Relaxed structures from a DFT study of an O vacancy near the interface of amorphous Al2O3 on amorphous InGaZnO4

They can include metastable forms and reference structures, such as a clean host or a free molecule. Learned potentials proposed many of the starting structures, and made any amorphous part.

A periodic cell (Al52Ga20In20O157Zn20, charge +1, net moment 1 μB), relaxed in r2SCAN:
269
Lattice="11 0 0 0 11 0 0 0 25.6374" pbc="T T T"
O 0.334 10.093 0.107
Ga 8.303 3.649 0.228
O 7.668 9.59 0.227
In 2.607 4.003 0.503
Zn 3.61 0.441 0.707
O 5.729 7.263 0.72
Zn 7.557 0.508 0.988
In 9.486 9.048 1.036
O 5.698 3.199 1.144
Ga 5.695 5.337 1.103
In 3.589 7.598 1.107
O 1.366 7.801 1.102
O 9.201 5.016 1.177
O 3.834 5.465 1.247
In 0.065 6.066 1.197
O 8.832 2.387 1.641
Zn 10.789 2.604 1.604
O 3.335 9.831 1.745
Zn 1.412 9.838 1.778
O 1.092 4.038 2.066
O 3.501 1.902 2.174
O 6.186 0.345 2.428
O 0.723 0.963 2.382
O 9.632 7.381 2.438
O 8.902 10.569 2.414
Ga 5.367 1.996 2.475
O 6.478 5.563 2.856
Zn 8.49 5.687 2.921
O 4.33 7.63 3.113
Ga 10.352 0.155 3.381
Ga 2.204 1.515 3.434
O 1.095 6.398 3.401
O 0.344 9.517 3.413
Zn 8.313 2.754 3.492
In 4.088 9.691 3.723
O 6.352 2.714 3.843
Ga 1.526 4.602 3.816
Ga 10.812 7.702 3.811
Zn 5.317 4.462 4.066
In 7.415 10.709 4.114
O 9.236 4.292 4.321
O 3.381 4.865 4.303
Zn 3.011 6.791 4.263
In 6.096 7.277 4.331
O 2.671 0.089 4.503
O 9.707 1.472 4.491
O 1.478 2.799 4.513
O 5.938 9.355 4.585
O 8.043 6.89 4.972
O 2.859 8.504 5.147
Zn 1.28 9.595 5.207
Zn 10.679 3.227 5.333
O 8.973 9.971 5.389
O 4.152 2.214 5.519
O 10.876 7.948 5.594
O 7.03 0.919 5.809
O 6.284 4.284 5.775
O 1.017 4.856 5.817
Ga 5.932 2.418 5.891
In 8.312 5.071 6.047
O 4.999 6.727 6.061
In 2.847 3.779 6.192
Zn 3.079 0.755 6.406
In 9.77 0.554 6.541
In 8.921 8.202 6.594
O 0.745 10.673 6.707
Zn 0.515 6.466 6.762
In 3.881 8.189 6.968
O 10.098 2.602 7.088
O 4.266 10.363 7.213
Zn 5.651 5.339 7.415
O 9.613 6.241 7.362
In 6.533 10.766 7.532
O 7.154 8.733 7.616
O 2.367 2.215 7.653
O 1.782 7.721 7.674
O 4.033 4.331 7.795
O 5.888 2.024 7.916
O 7.598 4.482 7.936
Ga 0.857 9.396 8.034
O 8.509 0.489 8.252
In 8.04 2.574 8.538
O 10.145 8.902 8.492
Ga 4.134 2.627 8.593
In 0.463 2.84 8.758
O 4.307 8.328 9.041
Zn 8.865 5.452 9.066
Ga 4.057 10.196 9.139
O 5.878 6.108 9.221
O 2.097 9.75 9.361
O 0.14 0.909 9.489
In 6.443 8.121 9.512
O 3.858 1.006 9.641
Zn 2.253 7.599 9.618
O 5.972 10.341 9.62
O 9.608 3.688 9.665
O 1.721 3.867 10.054
Ga 9.99 7.929 10.082
Zn 1.88 0.447 10.216
O 8.347 7.023 10.184
In 9.375 0.211 10.307
O 4.532 3.458 10.344
Ga 4.73 5.319 10.377
O 0.471 6.913 10.409
Zn 5.861 1.157 10.521
O 7.772 1.721 10.529
O 3.223 6.427 10.774
O 9.704 9.372 11.238
Ga 2.936 3.041 11.275
In 1.144 5.28 11.61
In 9.109 2.982 11.678
O 2.186 1.464 11.772
O 3.358 9.413 11.828
O 5.461 5.965 12.029
Zn 7.526 6.369 11.963
Ga 4.228 7.57 11.959
O 5.864 8.55 12.022
O 9.982 1.004 12.323
O 5.167 1.225 12.31
O 10.982 3.537 12.351
O 8.171 4.655 12.457
Zn 4.921 10.351 12.541
O 2.81 4.269 12.611
Ga 0.748 1.341 12.867
Ga 9.756 8.987 13.042
O 8.277 7.808 13.233
Ga 2.208 9.142 13.261
Zn 4.368 4.954 13.432
O 0.486 8.288 13.38
O 3.237 7.396 13.484
O 0.422 5.61 13.605
Ga 5.967 2.044 13.689
O 7.831 2.222 13.736
Ga 6.655 8.483 13.787
O 1.371 10.787 13.775
O 5.877 3.852 14
Al 10.964 3.989 14.131
Al 7.717 4.13 14.081
O 6.242 10.24 14.129
O 0.516 2.262 14.436
O 9.467 10.047 14.52
Al 0.573 6.99 14.598
In 9.337 1.164 14.816
O 9.342 3.844 14.937
O 7.413 5.648 15.061
O 2.988 9.294 15.07
O 5.687 7.665 15.25
O 4.086 5.736 15.335
Al 3.571 7.564 15.296
O 5.344 1.513 15.395
Al 1.793 10.517 15.502
O 10.159 7.303 15.589
O 1.914 6.786 15.681
Al 6.19 10.992 15.72
O 3 3.393 15.76
Al 5.777 5.779 15.85
O 0.645 4.266 15.972
Al 2.416 5.066 16.032
Al 9.766 9.05 15.98
Al 1.308 2.522 16.101
Al 8.61 6.549 16.053
O 7.846 0.374 16.256
O 2.151 1.003 16.293
O 8.143 8.317 16.339
Al 4.558 2.82 16.373
O 0.379 9.758 16.352
O 10.447 1.924 16.65
Al 9.707 3.616 16.749
O 5.684 4.176 16.787
O 5.492 9.813 16.82
Al 6.476 8.283 16.941
O 8.885 5.222 17.234
O 8.004 2.892 17.316
O 3.89 7.725 17.266
O 6.611 6.454 17.399
Al 7.208 4.421 17.661
Al 7.883 1.22 17.81
O 2.459 5.25 17.81
Al 4.134 9.365 17.846
O 2.687 10.23 17.772
O 4.237 1.979 17.88
Al 2.595 1.087 18.128
O 1.505 2.629 18.07
Al 0.937 9.653 18.053
Al 2.671 6.919 18.301
O 1.333 8.015 18.534
O 6.448 0.599 18.643
Al 10.839 1.841 18.644
O 10.297 3.587 18.554
O 10.165 9.162 18.603
Al 1.124 4.359 18.662
O 6.73 8.572 18.721
O 9.269 0.896 18.848
O 0.818 0.259 18.863
O 0.095 5.811 18.913
Al 7.187 6.865 19.174
Al 9.431 5.117 19.267
Al 10.678 7.508 19.29
Al 5.064 1.593 19.419
O 7.433 4.831 19.373
O 8.923 6.903 19.388
O 4.525 9.414 19.641
Al 9.463 10.362 19.686
Al 6.365 10.04 19.78
O 3.325 0.961 19.881
O 3.404 6.804 19.919
O 1.866 4.302 20.343
O 5.887 2.919 20.396
O 5.908 6.481 20.36
O 0.462 1.94 20.538
O 7.974 10.203 20.533
Al 0.971 0.252 20.729
Al 4.788 7.835 20.728
Al 6.109 4.731 20.806
O 5.563 0.45 20.873
Al 3.784 10.572 20.947
O 9.754 4.728 20.987
O 0.129 7.533 21.007
O 2.083 9.883 20.986
Al 2.922 5.55 21.057
O 10.459 10.441 21.111
Al 1.311 3.078 21.493
O 6.124 8.864 21.472
O 4.343 4.658 21.648
Al 6.486 1.81 21.723
Al 0.038 5.823 21.848
Al 1.676 8.19 21.805
O 3.591 8.213 22.038
Al 7.547 9.609 22.133
O 8.155 2.363 22.18
O 1.805 6.304 22.186
O 7.14 4.913 22.33
O 2.719 2.454 22.44
Al 8.808 4.199 22.415
O 0.472 4.001 22.689
Al 10.5 10.109 22.832
O 3.939 10.935 22.77
O 0.955 0.465 22.908
Al 4.111 3.448 22.916
O 9.009 8.993 22.915
O 7.039 0.136 23.063
O 5.57 2.462 23.118
O 9.783 5.986 23.1
Al 2.601 0.904 23.33
O 0.732 8.829 23.271
Al 8.364 1.402 23.678
O 5.003 6.421 23.685
Al 4.179 7.922 23.662
Al 6.578 5.791 23.789
Al 9.256 7.456 23.801
Al 5.389 10.835 23.819
O 9.767 0.386 23.995
O 9.228 3.648 24.151
Al 10.995 3.886 24.349
O 7.579 7.192 24.291
O 5.415 9.129 24.265
O 3.985 3.47 24.685
Al 0.451 0.708 24.795
O 2.86 8.165 24.784
O 2.273 0.807 25.026
Al 5.641 2.606 25.047
Al 1.06 8.443 25.01
O 7.459 1.959 25.117
O 5.131 0.845 25.227
O 6.722 4.658 25.184
O 0.979 5.05 25.227
O 10.294 7.698 25.229
O 0.259 2.405 25.316
Al 6.611 8.316 25.302

A periodic cell (Al52Ga20In20O157Zn20), relaxed in r2SCAN:
269
Lattice="11 0 0 0 11 0 0 0 25.6374" pbc="T T T"
Ga 8.229 3.663 0.326
O 7.525 9.568 0.316
O 0.238 10.071 0.292
In 2.578 3.965 0.541
O 5.696 7.203 0.644
Zn 3.63 0.502 0.688
Zn 6.795 0.347 0.797
O 9.023 5.217 1.058
Ga 5.683 5.299 1.088
In 3.572 7.555 1.085
O 1.348 7.754 1.095
In 9.373 9.124 1.132
O 5.853 3.226 1.16
In 10.958 6.128 1.156
O 3.821 5.436 1.282
O 3.279 9.779 1.575
O 3.18 2.214 1.702
O 8.968 2.562 1.674
Zn 10.835 2.855 1.674
Zn 1.421 9.656 1.871
O 0.924 4.389 2.147
O 5.419 0.456 2.21
O 0.631 1.095 2.273
O 9.651 7.474 2.518
O 8.847 10.584 2.607
Ga 5.252 2.29 2.67
O 6.414 5.58 2.862
Zn 8.439 5.706 2.897
O 4.346 7.74 3.077
Ga 2.2 1.69 3.177
Ga 10.381 0.254 3.348
In 4.311 9.922 3.447
O 0.395 9.637 3.535
Zn 8.615 2.763 3.568
O 1.134 6.662 3.615
O 6.92 1.898 3.85
Zn 5.036 4.41 3.901
Ga 1.398 4.818 3.922
Ga 10.768 7.857 3.962
O 2.864 0.314 4.178
O 9.262 4.438 4.226
Zn 2.968 7.057 4.274
In 6.079 7.308 4.28
O 1.635 2.948 4.362
O 6.098 9.423 4.382
In 7.517 10.893 4.371
O 3.269 5.117 4.477
O 9.958 1.438 4.679
O 7.968 6.923 5.061
Zn 1.624 10.026 5.067
O 3.04 8.766 5.153
Ga 5.923 2.352 5.512
O 6.239 4.186 5.518
Zn 0.078 2.923 5.647
O 8.908 10.027 5.678
O 0.877 4.846 5.831
O 10.751 8.014 5.751
In 8.297 5.007 5.963
O 5.107 6.781 6.105
O 6.941 0.98 6.198
In 2.848 3.886 6.212
O 4.252 2.203 6.402
Zn 0.387 6.452 6.744
In 8.787 8.182 6.697
In 9.841 0.495 6.796
O 0.913 10.68 6.753
Zn 2.816 0.852 6.985
In 3.969 8.248 6.958
O 1.552 2.457 7.132
O 9.783 2.611 7.148
Zn 5.654 5.327 7.347
O 4.27 10.351 7.32
O 9.491 6.208 7.39
O 1.838 7.601 7.62
O 7.451 4.424 7.806
O 7.072 8.776 7.837
In 6.462 10.806 7.823
O 3.993 4.398 7.897
Ga 0.883 9.202 7.885
O 8.496 0.378 8.457
In 8.088 2.556 8.546
Ga 4.397 2.672 8.486
O 10.175 8.868 8.487
O 6.064 1.884 8.665
In 0.299 3.053 8.756
O 3.34 1.147 9.036
Zn 8.579 5.509 9.022
O 4.241 8.296 9.08
Ga 3.906 10.191 9.214
O 5.909 6.061 9.254
O 1.996 9.725 9.34
O 10.964 1.085 9.435
Zn 2.281 7.56 9.589
O 9.495 3.845 9.661
In 6.335 8.091 9.662
O 5.67 10.414 9.929
Zn 1.67 0.523 10.003
O 1.686 3.924 10.012
Ga 9.998 7.929 10.092
O 8.332 7.061 10.223
In 9.396 0.209 10.449
O 4.524 3.398 10.352
Ga 4.719 5.257 10.368
O 0.498 6.947 10.416
Zn 6.013 1.416 10.578
O 7.952 1.738 10.684
O 3.215 6.371 10.781
Ga 2.871 3.018 11.173
O 9.756 9.358 11.296
O 2.173 1.395 11.623
In 1.216 5.342 11.615
In 9.189 3.061 11.69
O 3.429 9.333 11.797
O 5.443 5.903 12.033
Zn 7.527 6.36 11.982
Ga 4.241 7.493 11.974
O 5.941 8.435 11.974
Zn 5.085 10.315 12.248
O 5.186 1.23 12.273
O 0.006 3.656 12.303
O 10.095 1.013 12.501
O 8.134 4.645 12.463
O 2.83 4.201 12.561
Ga 0.907 1.271 12.928
Ga 9.824 8.935 13.102
O 8.328 7.771 13.257
Ga 2.316 9.129 13.276
Zn 4.358 4.868 13.437
O 0.569 8.291 13.41
O 3.262 7.359 13.501
O 0.576 5.628 13.645
Ga 5.962 2.019 13.692
O 7.823 2.203 13.769
Ga 6.707 8.459 13.79
O 1.526 10.768 13.825
O 5.886 3.825 14.025
O 6.291 10.217 14.048
Al 0.067 4.007 14.099
Al 7.744 4.087 14.086
O 0.809 2.389 14.351
Al 0.661 7.007 14.644
O 9.529 9.986 14.577
In 9.345 1.103 14.758
O 9.426 3.836 14.865
O 7.456 5.606 15.058
O 3.11 9.261 15.079
O 5.732 7.629 15.227
O 4.128 5.71 15.334
Al 3.646 7.533 15.311
O 5.343 1.462 15.384
O 10.223 7.279 15.612
Al 1.93 10.475 15.565
O 1.983 6.794 15.744
Al 6.211 10.942 15.658
O 3.063 3.401 15.779
Al 5.82 5.729 15.84
O 0.684 4.27 16.012
Al 8.662 6.52 16.029
Al 1.39 2.52 16.069
Al 2.462 5.059 16.061
Al 9.836 9.02 16.073
O 7.854 0.335 16.21
O 2.235 1.004 16.288
O 8.185 8.274 16.331
O 0.487 9.705 16.34
Al 4.6 2.784 16.384
O 10.511 1.897 16.516
Al 9.785 3.595 16.683
O 5.732 4.134 16.783
O 5.541 9.771 16.783
Al 6.521 8.242 16.929
O 8.059 2.854 17.245
O 8.929 5.187 17.199
O 3.959 7.688 17.281
O 6.639 6.419 17.383
Al 7.268 4.375 17.632
O 2.747 10.198 17.719
Al 7.897 1.188 17.757
O 2.515 5.225 17.838
Al 4.197 9.335 17.833
O 4.279 1.966 17.901
O 1.537 2.609 18.041
Al 1.006 9.62 18.048
Al 2.632 1.073 18.124
Al 2.724 6.897 18.313
O 10.32 3.551 18.502
O 1.372 7.983 18.543
O 10.178 9.123 18.493
O 6.477 0.571 18.619
Al 10.878 1.816 18.619
Al 1.154 4.33 18.646
O 6.76 8.54 18.704
O 0.864 0.235 18.812
O 9.31 0.85 18.753
O 0.121 5.782 18.88
Al 9.461 5.087 19.227
Al 7.212 6.828 19.153
O 7.476 4.788 19.343
O 8.95 6.877 19.345
Al 10.704 7.474 19.263
Al 5.107 1.559 19.438
O 4.561 9.375 19.621
Al 9.476 10.322 19.61
Al 6.385 10.011 19.767
O 3.334 0.925 19.874
O 3.44 6.775 19.935
O 1.864 4.277 20.347
O 5.943 6.438 20.342
O 0.45 1.941 20.441
O 5.957 2.864 20.411
O 8 10.192 20.486
Al 0.987 0.232 20.699
Al 4.833 7.799 20.742
Al 6.141 4.678 20.79
O 2.077 9.79 20.847
O 5.58 0.405 20.852
Al 3.765 10.506 20.913
O 9.78 4.744 20.961
O 0.122 7.512 20.995
O 10.461 10.382 21.029
Al 2.937 5.513 21.055
Al 1.288 3.03 21.477
O 6.181 8.832 21.459
O 4.366 4.619 21.625
Al 6.562 1.73 21.767
Al 0.049 5.818 21.842
Al 1.677 8.196 21.773
O 3.606 8.252 22.012
Al 7.589 9.644 22.111
O 8.228 2.372 22.177
O 1.817 6.301 22.171
O 7.185 4.907 22.297
Al 8.85 4.2 22.388
O 1.01 0.478 22.547
O 2.705 2.475 22.462
O 0.435 3.966 22.67
O 3.9 10.939 22.716
Al 10.575 10.213 22.792
Al 4.128 3.424 22.913
O 9.051 9.074 22.942
O 7.029 0.155 22.995
O 5.604 2.464 23.096
O 9.794 5.981 23.12
Al 2.523 0.874 23.261
O 0.754 8.889 23.279
O 5.025 6.459 23.583
Al 4.151 7.929 23.643
Al 6.584 5.798 23.729
Al 5.378 10.844 23.709
Al 8.594 1.671 23.787
Al 9.267 7.495 23.786
O 9.941 0.505 24.039
O 9.261 3.516 24.157
O 7.575 7.216 24.231
O 5.376 9.15 24.244
Al 0.032 3.88 24.353
O 4.019 3.495 24.68
O 2.82 8.093 24.757
O 2.186 0.602 24.933
Al 5.685 2.68 25.013
Al 1.033 8.447 25.021
O 5.171 0.851 25.145
O 6.684 4.626 25.085
Al 0.424 0.719 25.17
O 7.475 1.956 25.157
O 0.968 5.071 25.225
Al 6.561 8.28 25.247
O 10.242 7.764 25.25
O 0.401 2.478 25.403

A periodic cell (Al52Ga20In20O157Zn20), relaxed in r2SCAN:
269
Lattice="11 0 0 0 11 0 0 0 25.6374" pbc="T T T"
O 0.253 9.919 0.242
Ga 8.248 3.718 0.349
O 7.542 9.512 0.279
In 2.535 3.955 0.493
Zn 3.517 0.542 0.673
O 5.69 7.181 0.653
Zn 6.89 0.301 0.763
Ga 5.67 5.291 1.089
O 8.955 5.306 1.08
In 3.567 7.522 1.087
O 1.378 7.723 1.128
In 9.393 9.101 1.081
O 5.864 3.205 1.22
In 10.93 6.144 1.156
O 3.813 5.391 1.315
O 3.007 2.195 1.609
O 3.337 9.813 1.593
O 0.347 0.958 1.742
O 9.023 2.646 1.67
Zn 10.938 2.878 1.674
Zn 1.459 9.656 1.83
O 0.891 4.464 2.179
O 5.773 0.358 2.403
O 9.67 7.526 2.538
O 8.785 10.584 2.547
Ga 5.503 2.203 2.718
O 6.387 5.557 2.875
Zn 8.441 5.777 2.933
Ga 10.37 0.303 3.138
O 4.349 7.73 3.084
Ga 3.067 2.092 3.451
O 0.423 9.731 3.502
In 4.323 9.904 3.469
Zn 8.738 2.825 3.557
O 1.128 6.712 3.696
O 6.977 2.098 3.936
Zn 5.018 4.531 3.921
Ga 1.383 4.861 3.94
Ga 10.791 7.959 3.96
O 2.996 0.406 4.186
O 9.3 4.514 4.235
In 7.424 10.914 4.223
O 1.746 2.991 4.336
Zn 2.943 7.118 4.278
In 6.064 7.32 4.303
O 10.068 1.475 4.526
O 3.272 5.168 4.505
O 6.051 9.41 4.513
O 7.958 6.925 5.034
Zn 1.654 10.213 4.999
O 3.002 8.847 5.126
O 6.187 4.243 5.517
Ga 5.987 2.415 5.641
Zn 0.181 2.862 5.617
O 8.838 10.047 5.563
O 0.875 4.85 5.848
O 10.725 8.072 5.757
In 8.322 5.028 5.962
O 5.079 6.803 6.118
O 6.96 0.966 6.153
In 2.852 3.98 6.276
O 4.269 2.272 6.398
In 9.79 0.499 6.656
Zn 0.361 6.484 6.71
In 8.767 8.223 6.657
O 0.88 10.724 6.707
In 3.945 8.3 6.923
Zn 2.855 0.889 6.988
O 1.59 2.475 7.122
O 9.806 2.593 7.079
O 4.274 10.393 7.298
Zn 5.662 5.376 7.365
O 9.472 6.242 7.38
O 1.833 7.626 7.58
O 7.457 4.406 7.772
O 7.077 8.775 7.825
Ga 0.868 9.231 7.819
In 6.479 10.8 7.787
O 4.014 4.432 7.948
O 8.524 0.38 8.398
In 8.123 2.544 8.528
Ga 4.414 2.696 8.526
O 10.175 8.89 8.467
O 6.084 1.895 8.636
In 0.308 3.042 8.738
O 3.355 1.166 9.04
Zn 8.569 5.51 9.009
O 4.247 8.314 9.045
Ga 3.917 10.206 9.191
O 5.937 6.066 9.261
O 2.001 9.743 9.283
O 10.989 1.113 9.478
O 9.501 3.84 9.628
Zn 2.28 7.579 9.554
In 6.335 8.108 9.661
O 5.692 10.418 9.88
Zn 1.688 0.51 10.021
O 1.699 3.917 9.995
Ga 10.006 7.925 10.056
O 8.338 7.062 10.208
In 9.415 0.186 10.405
O 4.536 3.404 10.369
Ga 4.72 5.267 10.363
O 0.506 6.943 10.38
Zn 6.043 1.374 10.562
O 7.975 1.713 10.649
O 3.221 6.391 10.752
Ga 2.87 3.015 11.178
O 9.766 9.348 11.271
O 2.189 1.386 11.638
In 1.211 5.343 11.596
In 9.2 3.032 11.678
O 3.403 9.343 11.798
O 5.444 5.916 12.025
Zn 7.531 6.344 11.968
Ga 4.23 7.502 11.963
O 5.92 8.457 11.956
O 5.196 1.224 12.254
O 0.012 3.649 12.279
Zn 5.043 10.318 12.299
O 8.133 4.622 12.434
O 10.095 1.006 12.499
O 2.832 4.223 12.542
Ga 0.908 1.251 12.934
Ga 9.813 8.923 13.075
O 8.308 7.77 13.226
Ga 2.297 9.118 13.287
Zn 4.357 4.879 13.433
O 0.553 8.275 13.404
O 3.261 7.352 13.493
O 0.559 5.619 13.623
Ga 5.948 2.017 13.689
O 7.809 2.188 13.752
Ga 6.69 8.448 13.779
O 1.508 10.751 13.846
O 5.883 3.824 14.004
Al 0.069 3.994 14.083
Al 7.743 4.077 14.066
O 6.259 10.203 14.052
O 0.844 2.397 14.333
O 9.51 9.973 14.547
Al 0.642 6.986 14.636
In 9.322 1.09 14.753
O 9.423 3.811 14.843
O 7.453 5.596 15.04
O 3.091 9.241 15.084
O 5.725 7.619 15.22
O 4.123 5.698 15.332
Al 3.635 7.517 15.312
O 5.331 1.455 15.38
O 10.198 7.26 15.596
Al 1.916 10.452 15.594
O 1.97 6.773 15.727
Al 6.189 10.929 15.665
O 3.06 3.387 15.789
Al 5.818 5.712 15.832
O 0.674 4.255 16.002
Al 8.638 6.506 16.044
Al 9.817 9.005 16.031
Al 1.387 2.504 16.064
Al 2.45 5.044 16.063
O 7.837 0.309 16.21
O 2.234 0.99 16.295
O 8.175 8.271 16.331
Al 4.588 2.764 16.402
O 0.453 9.689 16.356
O 10.505 1.874 16.485
Al 9.783 3.57 16.667
O 5.729 4.116 16.773
O 5.52 9.757 16.789
Al 6.51 8.234 16.934
O 8.053 2.815 17.235
O 8.917 5.154 17.186
O 3.947 7.668 17.284
O 6.645 6.408 17.366
Al 7.264 4.333 17.626
O 2.723 10.171 17.712
Al 7.888 1.153 17.767
O 2.502 5.208 17.838
Al 4.179 9.314 17.847
O 4.279 1.946 17.921
O 1.525 2.59 18.04
Al 2.621 1.054 18.14
Al 0.977 9.596 18.071
Al 2.719 6.875 18.326
O 10.308 3.525 18.488
O 1.361 7.953 18.542
O 6.47 0.543 18.638
Al 10.869 1.796 18.634
O 10.18 9.108 18.56
Al 1.15 4.306 18.656
O 6.744 8.515 18.711
O 0.857 0.219 18.823
O 9.305 0.823 18.761
O 0.113 5.753 18.893
Al 9.448 5.057 19.217
Al 7.195 6.799 19.151
O 7.458 4.753 19.333
O 8.935 6.845 19.323
Al 10.689 7.45 19.271
Al 5.103 1.526 19.468
O 4.542 9.349 19.633
Al 9.462 10.308 19.659
Al 6.368 9.979 19.793
O 3.323 0.902 19.887
O 3.439 6.742 19.943
O 5.934 6.399 20.344
O 0.435 1.932 20.439
O 1.868 4.245 20.353
O 5.972 2.814 20.455
O 7.976 10.186 20.517
Al 0.959 0.213 20.715
Al 4.827 7.771 20.747
Al 6.137 4.636 20.798
O 5.552 0.362 20.875
O 9.754 4.719 20.948
O 2.054 9.77 20.85
Al 3.745 10.486 20.949
O 0.098 7.488 21
Al 2.935 5.482 21.068
O 10.43 10.381 21.086
Al 1.279 3.004 21.49
O 6.186 8.785 21.461
O 4.364 4.58 21.642
Al 6.576 1.669 21.825
Al 0.038 5.795 21.822
Al 1.65 8.185 21.779
O 3.598 8.25 22.012
Al 7.571 9.625 22.145
O 8.243 2.348 22.25
O 1.809 6.287 22.163
O 7.171 4.87 22.311
Al 8.853 4.2 22.399
O 0.985 0.49 22.527
O 2.678 2.47 22.511
O 0.411 3.98 22.647
O 3.855 10.942 22.766
Al 4.131 3.382 22.932
Al 10.591 10.256 22.875
O 6.968 0.113 23.012
O 9.041 9.086 22.997
O 5.593 2.404 23.14
O 9.768 5.954 23.095
Al 2.453 0.864 23.312
O 0.751 8.872 23.279
O 5.01 6.443 23.595
Al 4.138 7.917 23.641
Al 6.563 5.766 23.731
Al 9.259 7.473 23.776
Al 5.336 10.842 23.76
Al 8.678 1.728 23.875
O 9.977 0.539 24.184
O 9.279 3.547 24.21
O 7.563 7.178 24.218
Al 0.06 3.94 24.343
O 5.355 9.132 24.259
O 4.041 3.486 24.7
O 2.818 8.061 24.768
O 2.111 0.541 24.967
Al 1.03 8.404 25.017
Al 5.691 2.653 25.053
O 6.659 4.599 25.109
O 5.173 0.819 25.245
O 7.486 1.955 25.194
O 0.971 5.158 25.207
O 10.246 7.676 25.24
Al 6.55 8.243 25.23
O 0.532 2.586 25.365
Al 0.408 0.754 25.514
